Relaxed structures from a DFT study of these cases:
- butanethiol adsorbed on W(110), with half a layer of O in threefold hollows (2×1)
- the reaction BuSH → SBu* + H* (by S-H scission, on the surface's metal atoms; BuSH = butanethiol) on W(110), with half a layer of O in threefold hollows (2×1)
- the reaction BuSH → SBu* + H* (by S-H scission, with the H going to the surface's O; BuSH = butanethiol) on W(110), with half a layer of O in threefold hollows (2×1)

They can include metastable forms and reference structures, such as a clean host or a free molecule. Learned potentials proposed many of the starting structures, and made any amorphous part.

A slab (C4H10O8SW64), relaxed in r2SCAN+rVV10 with the first 32 atoms held:
87
Lattice="10.9511 0 0 -3.6504 10.3248 0 0 0 30" pbc="T T F"
W 0.913 1.291 6
W 3.65 1.291 6
W 6.388 1.291 6
W 9.126 1.291 6
W 0 3.872 6
W 2.738 3.872 6
W 5.476 3.872 6
W 8.213 3.872 6
W -0.913 6.453 6
W 1.825 6.453 6
W 4.563 6.453 6
W 7.301 6.453 6
W -1.825 9.034 6
W 0.913 9.034 6
W 3.65 9.034 6
W 6.388 9.034 6
W 0 0 8.235
W 2.738 0 8.235
W 5.476 0 8.235
W 8.213 0 8.235
W -0.913 2.581 8.235
W 1.825 2.581 8.235
W 4.563 2.581 8.235
W 7.301 2.581 8.235
W -1.825 5.162 8.235
W 0.913 5.162 8.235
W 3.65 5.162 8.235
W 6.388 5.162 8.235
W -2.738 7.744 8.235
W 0 7.744 8.235
W 2.738 7.744 8.235
W 5.476 7.744 8.235
W 0.899 1.302 10.501
W 3.63 1.305 10.462
W 6.378 1.3 10.495
W 9.107 1.301 10.458
W -0.022 3.893 10.51
W 2.718 3.881 10.459
W 5.467 3.879 10.497
W 8.202 3.886 10.472
W -0.915 6.467 10.499
W 1.808 6.466 10.456
W 4.556 6.461 10.492
W 7.297 6.458 10.469
W -1.833 9.048 10.495
W 3.64 9.043 10.496
W 6.37 9.046 10.454
W 0.898 9.056 10.453
W 8.118 7.832 12.644
W 5.374 0.084 12.659
W 10.849 0.084 12.664
W 7.302 2.545 12.705
W 1.831 2.553 12.72
W 4.452 2.658 12.666
W 9.933 2.655 12.665
W 0.924 5.136 12.709
W 6.371 5.133 12.692
W 3.536 5.246 12.657
W 0.017 7.718 12.695
W 5.486 7.718 12.701
W 2.645 7.828 12.655
W -0.902 10.3 12.717
W 4.576 10.297 12.71
W 8.993 5.216 12.785
O 1.327 0.898 13.868
O 6.81 0.897 13.857
O 0.419 3.481 13.868
O 5.9 3.477 13.866
O -0.363 6.126 13.898
O 4.995 6.063 13.858
O -1.389 8.644 13.859
O 4.078 8.646 13.858
H 7.135 7.498 15.084
S 8.536 4.912 15.311
H 7.237 4.61 15.516
H 6.078 9.741 15.623
H -1.44 6.965 15.87
C 7.4 7.372 16.149
H -2.474 9.22 16.2
C 8.616 6.48 16.263
H 6.528 6.897 16.612
C 7.649 8.754 16.743
C 6.414 9.64 16.66
H 10.269 0.318 17.038
H 5.581 9.221 17.229
H -2.142 6.186 17.297
H -2.979 8.654 17.786

A slab (C4H10O8SW64), relaxed in r2SCAN+rVV10 with the first 32 atoms held:
87
Lattice="10.9511 0 0 -3.6504 10.3248 0 0 0 30" pbc="T T F"
W 0.913 1.291 6
W 3.65 1.291 6
W 6.388 1.291 6
W 9.126 1.291 6
W 0 3.872 6
W 2.738 3.872 6
W 5.476 3.872 6
W 8.213 3.872 6
W -0.913 6.453 6
W 1.825 6.453 6
W 4.563 6.453 6
W 7.301 6.453 6
W -1.825 9.034 6
W 0.913 9.034 6
W 3.65 9.034 6
W 6.388 9.034 6
W 0 0 8.235
W 2.738 0 8.235
W 5.476 0 8.235
W 8.213 0 8.235
W -0.913 2.581 8.235
W 1.825 2.581 8.235
W 4.563 2.581 8.235
W 7.301 2.581 8.235
W -1.825 5.162 8.235
W 0.913 5.162 8.235
W 3.65 5.162 8.235
W 6.388 5.162 8.235
W -2.738 7.744 8.235
W 0 7.744 8.235
W 2.738 7.744 8.235
W 5.476 7.744 8.235
W 9.11 1.299 10.441
W 8.197 3.882 10.446
W 6.37 9.051 10.45
W 0.9 1.291 10.486
W 3.629 1.3 10.477
W 6.37 1.304 10.504
W 0.001 3.876 10.489
W 2.733 3.878 10.49
W 5.455 3.894 10.52
W -0.925 6.466 10.487
W 1.818 6.463 10.47
W 4.56 6.472 10.499
W 7.283 6.47 10.452
W -1.836 9.043 10.497
W 0.897 9.048 10.462
W 3.644 9.048 10.497
W 10.849 0.093 12.647
W 9.937 2.662 12.639
W 9.006 5.255 12.642
W 5.381 0.084 12.681
W 7.333 2.55 12.694
W 4.504 2.628 12.738
W 0.849 5.142 12.678
W 6.4 5.138 12.702
W -0.001 7.732 12.709
W 5.485 7.712 12.699
W 2.627 7.827 12.679
W 8.113 7.829 12.66
W -0.904 10.306 12.722
W 4.575 10.289 12.706
W 1.813 2.562 12.758
W 3.517 5.255 12.772
O 1.316 0.86 13.879
O 6.818 0.897 13.863
O 0.344 3.498 13.853
O 6.034 3.487 13.888
O -0.505 6.082 13.853
O 5.118 6.111 13.906
H 2.538 6.314 13.913
O -1.421 8.649 13.855
O 4.096 8.665 13.864
S 3.264 3.563 14.56
H 5.122 3.449 16.045
C 4.055 3.569 16.233
H 4.046 5.707 16.322
H 3.662 2.687 16.743
C 3.722 4.866 16.944
H 2.638 4.955 17.065
H 5.489 4.854 18.169
C 4.406 4.942 18.307
H 4.399 7.105 18.439
H 4.1 4.087 18.919
C 4.08 6.243 19.028
H 3.006 6.336 19.198
H 4.578 6.295 19.997

A slab (C4H10O8SW64), relaxed in r2SCAN+rVV10 with the first 32 atoms held:
87
Lattice="10.9511 0 0 -3.6504 10.3248 0 0 0 30" pbc="T T F"
W 0.913 1.291 6
W 3.65 1.291 6
W 6.388 1.291 6
W 9.126 1.291 6
W 0 3.872 6
W 2.738 3.872 6
W 5.476 3.872 6
W 8.213 3.872 6
W -0.913 6.453 6
W 1.825 6.453 6
W 4.563 6.453 6
W 7.301 6.453 6
W -1.825 9.034 6
W 0.913 9.034 6
W 3.65 9.034 6
W 6.388 9.034 6
W 0 0 8.235
W 2.738 0 8.235
W 5.476 0 8.235
W 8.213 0 8.235
W -0.913 2.581 8.235
W 1.825 2.581 8.235
W 4.563 2.581 8.235
W 7.301 2.581 8.235
W -1.825 5.162 8.235
W 0.913 5.162 8.235
W 3.65 5.162 8.235
W 6.388 5.162 8.235
W -2.738 7.744 8.235
W 0 7.744 8.235
W 2.738 7.744 8.235
W 5.476 7.744 8.235
W 0.902 1.298 10.493
W 3.633 1.301 10.459
W 6.374 1.301 10.501
W 9.106 1.303 10.461
W -0.012 3.878 10.491
W 2.725 3.887 10.47
W 5.453 3.894 10.508
W 8.194 3.881 10.457
W -0.92 6.463 10.492
W 1.822 6.46 10.471
W 4.56 6.467 10.501
W 7.284 6.467 10.457
W -1.835 9.044 10.496
W 0.896 9.045 10.457
W 3.642 9.047 10.499
W 6.371 9.056 10.455
W 5.376 0.083 12.667
W 10.85 0.085 12.661
W 1.823 2.548 12.697
W 7.309 2.555 12.713
W 4.454 2.663 12.662
W 9.928 2.664 12.662
W 0.886 5.13 12.68
W 6.401 5.14 12.705
W 9.014 5.249 12.657
W 0.015 7.719 12.711
W 5.488 7.717 12.7
W 2.644 7.836 12.651
W 8.121 7.83 12.655
W -0.897 10.296 12.71
W 4.575 10.303 12.72
W 3.514 5.206 12.792
O 1.339 0.899 13.857
O 6.802 0.904 13.868
O 0.434 3.479 13.864
O 5.911 3.484 13.868
O -0.483 6.062 13.859
O 5.116 6.122 13.902
O -1.4 8.649 13.858
O 4.079 8.651 13.857
H 3.517 2.487 15.155
S 2.898 5.321 15.289
H 1.769 4.605 15.485
H 4.232 0.117 15.664
H 5.011 4.462 15.871
H 5.722 2.084 16.174
C 3.694 2.771 16.207
C 4.024 4.246 16.279
C 4.459 0.417 16.694
H 2.75 2.567 16.727
C 4.815 1.896 16.757
H 1.634 10.119 17.041
H 3.578 0.191 17.299
H 3.973 4.629 17.3
H 5.036 2.186 17.79

A slab (C4H10O8SW64), relaxed in r2SCAN+rVV10 with the first 32 atoms held:
87
Lattice="10.9511 0 0 -3.6504 10.3248 0 0 0 30" pbc="T T F"
W 0.913 1.291 6
W 3.65 1.291 6
W 6.388 1.291 6
W 9.126 1.291 6
W 0 3.872 6
W 2.738 3.872 6
W 5.476 3.872 6
W 8.213 3.872 6
W -0.913 6.453 6
W 1.825 6.453 6
W 4.563 6.453 6
W 7.301 6.453 6
W -1.825 9.034 6
W 0.913 9.034 6
W 3.65 9.034 6
W 6.388 9.034 6
W 0 0 8.235
W 2.738 0 8.235
W 5.476 0 8.235
W 8.213 0 8.235
W -0.913 2.581 8.235
W 1.825 2.581 8.235
W 4.563 2.581 8.235
W 7.301 2.581 8.235
W -1.825 5.162 8.235
W 0.913 5.162 8.235
W 3.65 5.162 8.235
W 6.388 5.162 8.235
W -2.738 7.744 8.235
W 0 7.744 8.235
W 2.738 7.744 8.235
W 5.476 7.744 8.235
W 0.915 1.307 10.496
W 3.637 1.302 10.456
W 6.388 1.292 10.498
W 9.117 1.291 10.483
W -0.008 3.884 10.491
W 2.724 3.892 10.454
W 5.466 3.88 10.496
W 8.195 3.883 10.45
W -0.925 6.463 10.5
W 1.803 6.46 10.454
W 4.556 6.463 10.497
W 7.283 6.467 10.46
W 0.895 9.039 10.451
W 3.638 9.039 10.493
W -1.846 9.054 10.512
W 6.366 9.053 10.481
W 9.945 2.696 12.631
W 2.634 7.824 12.645
W 5.38 0.081 12.656
W 10.875 0.058 12.748
W 1.844 2.548 12.701
W 7.309 2.563 12.706
W 4.471 2.668 12.655
W 0.924 5.133 12.713
W 6.406 5.138 12.708
W 3.551 5.242 12.662
W 9.03 5.246 12.663
W 0.014 7.711 12.714
W 5.474 7.705 12.713
W 8.122 7.825 12.676
W -0.883 10.298 12.71
W 4.576 10.321 12.797
O 1.463 0.934 13.901
O 6.749 0.93 13.875
O 0.452 3.477 13.867
O 5.905 3.495 13.859
O -0.493 6.058 13.868
O 4.989 6.055 13.858
O -1.388 8.637 13.872
O 4.037 8.568 13.884
S 9.666 0.166 14.855
H 8.609 2.82 15.121
H 5.935 9.402 15.667
H -0.017 1.929 15.775
H 7.997 5.133 15.8
C 9.984 1.495 16.092
C 8.881 2.532 16.149
H -0.718 4.175 16.385
H 7.973 2.111 16.593
C 8.244 4.869 16.834
C 9.326 3.799 16.871
H 10.127 0.97 17.038
H 7.324 4.524 17.312
H 8.572 5.78 17.337
H 9.596 3.564 17.907

A slab (C4H10O8SW64), relaxed in r2SCAN+rVV10 with the first 32 atoms held:
87
Lattice="10.9511 0 0 -3.6504 10.3248 0 0 0 30" pbc="T T F"
W 0.913 1.291 6
W 3.65 1.291 6
W 6.388 1.291 6
W 9.126 1.291 6
W 0 3.872 6
W 2.738 3.872 6
W 5.476 3.872 6
W 8.213 3.872 6
W -0.913 6.453 6
W 1.825 6.453 6
W 4.563 6.453 6
W 7.301 6.453 6
W -1.825 9.034 6
W 0.913 9.034 6
W 3.65 9.034 6
W 6.388 9.034 6
W 0 0 8.235
W 2.738 0 8.235
W 5.476 0 8.235
W 8.213 0 8.235
W -0.913 2.581 8.235
W 1.825 2.581 8.235
W 4.563 2.581 8.235
W 7.301 2.581 8.235
W -1.825 5.162 8.235
W 0.913 5.162 8.235
W 3.65 5.162 8.235
W 6.388 5.162 8.235
W -2.738 7.744 8.235
W 0 7.744 8.235
W 2.738 7.744 8.235
W 5.476 7.744 8.235
W 9.112 1.307 10.446
W 8.196 3.877 10.442
W 7.281 6.466 10.449
W 0.905 1.296 10.495
W 3.637 1.302 10.464
W 6.376 1.303 10.5
W -0.011 3.874 10.482
W 2.717 3.883 10.479
W 5.455 3.882 10.506
W -0.915 6.459 10.491
W 1.815 6.463 10.485
W 4.547 6.475 10.52
W -1.833 9.044 10.497
W 0.903 9.043 10.465
W 3.651 9.058 10.489
W 6.371 9.054 10.453
W 9.939 2.676 12.641
W 9.01 5.238 12.64
W 5.38 0.066 12.673
W 10.857 0.095 12.653
W 7.314 2.547 12.703
W 1.807 2.559 12.712
W 4.47 2.667 12.698
W 0.871 5.146 12.742
W 6.414 5.132 12.693
W 3.573 5.227 12.748
W -0.024 7.742 12.708
W 5.483 7.711 12.702
W 2.613 7.836 12.719
W 8.102 7.834 12.651
W -0.893 10.308 12.721
W 4.574 10.289 12.699
O -0.588 6.095 13.842
O 1.332 0.886 13.865
O 6.805 0.896 13.856
O 0.408 3.453 13.882
H 3.332 3.531 13.884
O 5.962 3.473 13.873
O 5.131 6.076 13.9
O -1.431 8.661 13.856
O 4.157 8.695 13.89
S 2.317 6.24 14.566
H 4.241 6.331 15.973
C 3.177 6.366 16.203
H 2.967 8.495 16.217
H 2.884 5.472 16.756
C 2.763 7.655 16.887
H 1.685 7.648 17.078
H 4.6 7.847 17.986
C 3.525 7.855 18.195
H 3.343 10.013 18.22
H 3.332 7.012 18.866
C 3.14 9.162 18.874
H 2.076 9.177 19.119
H 3.699 9.308 19.799

A slab (C4H10O8SW64), relaxed in r2SCAN+rVV10 with the first 32 atoms held:
87
Lattice="10.9511 0 0 -3.6504 10.3248 0 0 0 30" pbc="T T F"
W 0.913 1.291 6
W 3.65 1.291 6
W 6.388 1.291 6
W 9.126 1.291 6
W 0 3.872 6
W 2.738 3.872 6
W 5.476 3.872 6
W 8.213 3.872 6
W -0.913 6.453 6
W 1.825 6.453 6
W 4.563 6.453 6
W 7.301 6.453 6
W -1.825 9.034 6
W 0.913 9.034 6
W 3.65 9.034 6
W 6.388 9.034 6
W 0 0 8.235
W 2.738 0 8.235
W 5.476 0 8.235
W 8.213 0 8.235
W -0.913 2.581 8.235
W 1.825 2.581 8.235
W 4.563 2.581 8.235
W 7.301 2.581 8.235
W -1.825 5.162 8.235
W 0.913 5.162 8.235
W 3.65 5.162 8.235
W 6.388 5.162 8.235
W -2.738 7.744 8.235
W 0 7.744 8.235
W 2.738 7.744 8.235
W 5.476 7.744 8.235
W 3.631 1.303 10.449
W 1.812 6.469 10.447
W 0.895 9.039 10.442
W 0.898 1.312 10.519
W 6.385 1.296 10.491
W 9.116 1.3 10.485
W 0.001 3.895 10.489
W 2.721 3.891 10.453
W 5.467 3.882 10.497
W 8.204 3.88 10.463
W -0.925 6.465 10.5
W 4.556 6.459 10.495
W 7.287 6.465 10.464
W -1.845 9.044 10.507
W 3.639 9.037 10.482
W 6.367 9.046 10.479
W 5.361 0.075 12.64
W 2.639 7.839 12.642
W 10.875 0.064 12.748
W 1.833 2.549 12.703
W 7.276 2.58 12.705
W 4.452 2.671 12.652
W 9.914 2.672 12.715
W 0.924 5.126 12.699
W 6.408 5.146 12.721
W 9.031 5.229 12.672
W 3.557 5.257 12.654
W 0.015 7.71 12.704
W 5.458 7.721 12.712
W 8.121 7.829 12.699
W -0.887 10.295 12.695
W 4.522 10.309 12.743
O 6.713 0.934 13.843
O 1.481 0.914 13.902
O 0.503 3.529 13.887
O 5.873 3.499 13.857
O 4.982 6.049 13.866
O -0.496 6.058 13.856
O -1.338 8.635 13.873
O 4.06 8.615 13.883
H 6.988 8.699 13.885
S 9.617 1.073 14.558
H 9.057 3.568 15.758
H 0.499 1.557 15.991
C 10.457 1.166 16.21
H 10.537 0.132 16.548
H -0.372 3.895 16.547
C 9.571 3.506 16.723
C 9.66 2.046 17.156
H 8.656 1.631 17.292
H 8.781 5.405 17.399
C 8.837 4.37 17.737
H 7.816 4.013 17.889
H 10.155 1.985 18.133
H 9.342 4.36 18.706

A slab (O8W64), relaxed in r2SCAN+rVV10 with the first 32 atoms held:
72
Lattice="10.9511 0 0 -3.6504 10.3248 0 0 0 30" pbc="T T F"
W 0.913 1.291 6
W 3.65 1.291 6
W 6.388 1.291 6
W 9.126 1.291 6
W 0 3.872 6
W 2.738 3.872 6
W 5.475 3.872 6
W 8.213 3.872 6
W -0.913 6.453 6
W 1.825 6.453 6
W 4.563 6.453 6
W 7.301 6.453 6
W -1.825 9.034 6
W 0.913 9.034 6
W 3.65 9.034 6
W 6.388 9.034 6
W 0 0 8.235
W 2.738 0 8.235
W 5.476 0 8.235
W 8.213 0 8.235
W -0.913 2.581 8.235
W 1.825 2.581 8.235
W 4.563 2.581 8.235
W 7.301 2.581 8.235
W -1.825 5.162 8.235
W 0.913 5.162 8.235
W 3.65 5.162 8.235
W 6.388 5.162 8.235
W -2.738 7.744 8.235
W 0 7.744 8.235
W 2.738 7.744 8.235
W 5.475 7.744 8.235
W 0.903 1.3 10.5
W 3.633 1.302 10.461
W 6.379 1.3 10.5
W 9.108 1.302 10.461
W -0.01 3.881 10.499
W 2.72 3.883 10.461
W 5.466 3.881 10.499
W 8.195 3.883 10.461
W -0.922 6.463 10.499
W 1.807 6.464 10.461
W 4.553 6.463 10.5
W 7.283 6.464 10.461
W -1.835 9.044 10.5
W 0.894 9.045 10.461
W 3.641 9.044 10.499
W 6.37 9.046 10.462
W 5.378 0.083 12.664
W 10.853 0.084 12.663
W 1.841 2.557 12.717
W 7.317 2.557 12.717
W 4.464 2.665 12.663
W 9.94 2.664 12.663
W 0.928 5.138 12.717
W 6.403 5.138 12.717
W 3.552 5.246 12.663
W 9.027 5.246 12.663
W 0.016 7.719 12.717
W 5.491 7.719 12.718
W 2.639 7.828 12.663
W 8.115 7.826 12.664
W -0.896 10.301 12.717
W 4.579 10.301 12.717
O 1.335 0.908 13.856
O 6.81 0.908 13.856
O 0.42 3.49 13.856
O 5.897 3.49 13.856
O -0.491 6.071 13.856
O 4.984 6.07 13.856
O -1.404 8.652 13.856
O 4.072 8.653 13.856

A slab (C4H10O8SW64), relaxed in r2SCAN+rVV10 with the first 32 atoms held:
87
Lattice="10.9511 0 0 -3.6504 10.3248 0 0 0 30" pbc="T T F"
W 0.913 1.291 6
W 3.65 1.291 6
W 6.388 1.291 6
W 9.126 1.291 6
W 0 3.872 6
W 2.738 3.872 6
W 5.476 3.872 6
W 8.213 3.872 6
W -0.913 6.453 6
W 1.825 6.453 6
W 4.563 6.453 6
W 7.301 6.453 6
W -1.825 9.034 6
W 0.913 9.034 6
W 3.65 9.034 6
W 6.388 9.034 6
W 0 0 8.235
W 2.738 0 8.235
W 5.476 0 8.235
W 8.213 0 8.235
W -0.913 2.581 8.235
W 1.825 2.581 8.235
W 4.563 2.581 8.235
W 7.301 2.581 8.235
W -1.825 5.162 8.235
W 0.913 5.162 8.235
W 3.65 5.162 8.235
W 6.388 5.162 8.235
W -2.738 7.744 8.235
W 0 7.744 8.235
W 2.738 7.744 8.235
W 5.476 7.744 8.235
W 3.63 1.297 10.443
W 0.891 9.038 10.45
W 0.891 1.311 10.509
W 6.368 1.29 10.481
W 9.1 1.306 10.48
W 0 3.884 10.512
W 2.721 3.884 10.454
W 5.475 3.874 10.492
W 8.205 3.873 10.489
W -0.926 6.461 10.501
W 1.812 6.474 10.451
W 4.555 6.463 10.494
W 7.288 6.462 10.462
W -1.836 9.042 10.496
W 3.641 9.042 10.492
W 6.371 9.048 10.464
W 5.375 0.094 12.632
W 4.461 2.671 12.649
W 10.853 0.088 12.674
W 1.868 2.551 12.7
W 0.928 5.163 12.682
W 6.388 5.151 12.71
W 3.553 5.259 12.651
W 9.035 5.263 12.671
W 0.018 7.723 12.71
W 5.499 7.726 12.713
W 2.647 7.834 12.662
W 8.115 7.829 12.669
W -0.901 10.301 12.702
W 4.563 10.297 12.712
W 7.31 2.573 12.784
W 9.929 2.626 12.763
O 6.776 0.839 13.876
O 1.374 0.904 13.871
O 5.815 3.516 13.856
O -0.436 6.087 13.867
O 4.986 6.085 13.855
O 4.073 8.647 13.856
O -1.39 8.656 13.856
O 0.594 3.507 14.045
S 8.665 3.108 14.793
H 0.541 3.51 15.01
H 8.335 0.853 15.564
H -0.105 1.375 15.581
C 8.782 1.732 16.032
C 10.209 1.464 16.466
H 6.262 9.675 16.654
H -2.219 10.082 16.665
H 8.143 2.04 16.863
H -0.361 2.303 17.063
C 10.34 0.162 17.255
C -2.808 10.17 17.581
H -2.719 9.231 18.128
H 9.743 0.217 18.172
H 1.289 0.633 18.193

A slab (C4H10O8SW64), relaxed in r2SCAN+rVV10 with the first 32 atoms held:
87
Lattice="10.9511 0 0 -3.6504 10.3248 0 0 0 30" pbc="T T F"
W 0.913 1.291 6
W 3.65 1.291 6
W 6.388 1.291 6
W 9.126 1.291 6
W 0 3.872 6
W 2.738 3.872 6
W 5.476 3.872 6
W 8.213 3.872 6
W -0.913 6.453 6
W 1.825 6.453 6
W 4.563 6.453 6
W 7.301 6.453 6
W -1.825 9.034 6
W 0.913 9.034 6
W 3.65 9.034 6
W 6.388 9.034 6
W 0 0 8.235
W 2.738 0 8.235
W 5.476 0 8.235
W 8.213 0 8.235
W -0.913 2.581 8.235
W 1.825 2.581 8.235
W 4.563 2.581 8.235
W 7.301 2.581 8.235
W -1.825 5.162 8.235
W 0.913 5.162 8.235
W 3.65 5.162 8.235
W 6.388 5.162 8.235
W -2.738 7.744 8.235
W 0 7.744 8.235
W 2.738 7.744 8.235
W 5.476 7.744 8.235
W 0.898 1.301 10.502
W 3.629 1.302 10.459
W 6.377 1.299 10.494
W 9.108 1.302 10.459
W -0.022 3.892 10.51
W 2.719 3.879 10.455
W 5.466 3.88 10.496
W 8.2 3.888 10.472
W -0.914 6.469 10.497
W 1.81 6.466 10.455
W 4.559 6.461 10.495
W 7.296 6.458 10.474
W -1.833 9.048 10.496
W 3.641 9.043 10.497
W 6.37 9.045 10.455
W 0.897 9.056 10.454
W 8.118 7.841 12.644
W 5.372 0.082 12.661
W 10.849 0.082 12.668
W 7.298 2.547 12.7
W 1.831 2.55 12.715
W 4.448 2.655 12.66
W 9.93 2.662 12.668
W 0.929 5.137 12.704
W 6.37 5.134 12.709
W 3.538 5.246 12.655
W 0.013 7.716 12.698
W 5.492 7.719 12.715
W 2.647 7.827 12.655
W -0.905 10.298 12.719
W 4.576 10.295 12.708
W 9.003 5.215 12.782
O 1.324 0.9 13.871
O 6.814 0.896 13.856
O 0.436 3.48 13.872
O 5.889 3.464 13.855
O -0.357 6.117 13.896
O 4.973 6.065 13.857
O -1.395 8.639 13.864
O 4.074 8.648 13.858
H 8.954 2.447 15.153
S 8.197 5.199 15.207
H 8.632 6.422 15.571
H 9.767 0.123 15.679
H -0.564 4.457 15.867
C 9.076 2.762 16.204
H 0.173 2.138 16.297
C 9.39 4.241 16.251
C 9.884 0.429 16.725
H 8.113 2.556 16.684
C 10.187 1.918 16.819
H 8.957 0.175 17.243
H 7.041 10.156 17.152
H 9.281 4.648 17.258
H -0.619 2.207 17.866
